Relaxed structures: P21/c MoO2(010) on Pm-3m YPd3(111)

1 cell of MoO2(010) on 1 of YPd3(111), with [101] along [10-1]; the film is strained by +4.6% and +2.4% in the plane and −4.3% along its normal. The learned potential PET-MAD placed the film on the substrate, for up to three pairs of terminations. DFT then relaxed up to 6 Å on each side of the interface, with the rest of the substrate held and the rest of the film rigid, and the same atoms of each slab alone.

The interface (10 Mo, 20 O, 15 Pd and 5 Y atoms), relaxed in r2SCAN+rVV10:
50
Lattice="5.7742 0 0 -2.8871 5.0006 0 0 0 35.84" pbc="T T F"
Y 0.001 3.341 6.655
Pd 1.441 0.837 6.764
Pd 4.325 0.841 6.764
Pd 2.886 3.338 6.764
Pd -1.433 2.512 9.045
Pd 1.431 2.51 9.045
Pd -0.003 4.99 9.046
Y 5.77 0.002 9.064
Pd 0 1.667 11.401
Y 2.887 1.667 11.401
Pd -1.443 4.167 11.401
Pd 1.444 4.167 11.401
Y 0 3.318 13.695
Pd 1.399 0.822 13.759
Pd 4.331 0.796 13.767
Pd 2.889 3.333 13.773
Pd 4.335 2.325 16.047
Pd -0.03 4.975 15.956
Pd 1.443 2.362 16.06
Y 2.86 4.909 16.287
O -1.313 4.114 17.683
O 1.649 3.703 17.756
Mo 3.242 2.665 18.561
Mo -0.036 2.825 18.614
O 1.546 1.658 19.372
O 4.582 1.48 19.478
O 3.114 3.991 19.921
O 0.128 4.201 19.982
Mo 1.435 0.274 20.846
Mo 4.679 0.105 20.934
O 3.109 1.171 21.8
O 0.112 1.339 21.916
O -1.314 3.852 22.19
O 1.656 3.651 22.278
Mo 3.239 2.615 23.167
Mo -0.002 2.797 23.255
O 1.581 1.779 24.2
O 4.543 1.61 24.289
O 3.11 4.09 24.479
O 0.127 4.275 24.605
Mo 4.684 0.145 25.545
Mo 1.437 0.276 25.485
O 3.117 1.126 26.562
O 0.117 1.305 26.649
O -1.342 3.835 26.898
O 1.657 3.736 26.991
Mo 3.122 2.566 27.755
Mo 0.007 2.715 27.879
O 1.589 2.116 28.836
O -1.371 2.598 29.186

The strained slab of P21/c MoO2(010) alone (10 Mo and 20 O atoms), relaxed in r2SCAN+rVV10:
30
Lattice="5.7742 0 0 -2.8871 5.0006 0 0 0 25.6" pbc="T T F"
O -1.214 2.735 6.862
O 1.595 3.335 7.18
Mo 3.134 2.641 8.122
Mo 0.083 2.801 8.252
O 1.52 1.591 8.939
O 4.557 1.52 9.074
O 3.077 4.019 9.386
O 0.105 4.228 9.451
Mo 4.656 0.095 10.51
Mo 1.389 0.211 10.463
O 3.066 1.119 11.378
O 0.086 1.289 11.518
O -1.347 3.787 11.744
O 1.626 3.611 11.822
Mo 3.208 2.578 12.751
Mo -0.033 2.76 12.839
O 1.549 1.742 13.784
O 4.511 1.573 13.872
O 3.079 4.053 14.062
O 0.096 4.238 14.189
Mo 4.653 0.108 15.129
Mo 1.406 0.239 15.068
O 3.086 1.089 16.145
O 0.086 1.268 16.233
O -1.374 3.798 16.482
O 1.626 3.699 16.575
Mo 3.091 2.529 17.338
Mo -0.024 2.678 17.462
O 1.558 2.079 18.42
O -1.402 2.561 18.769
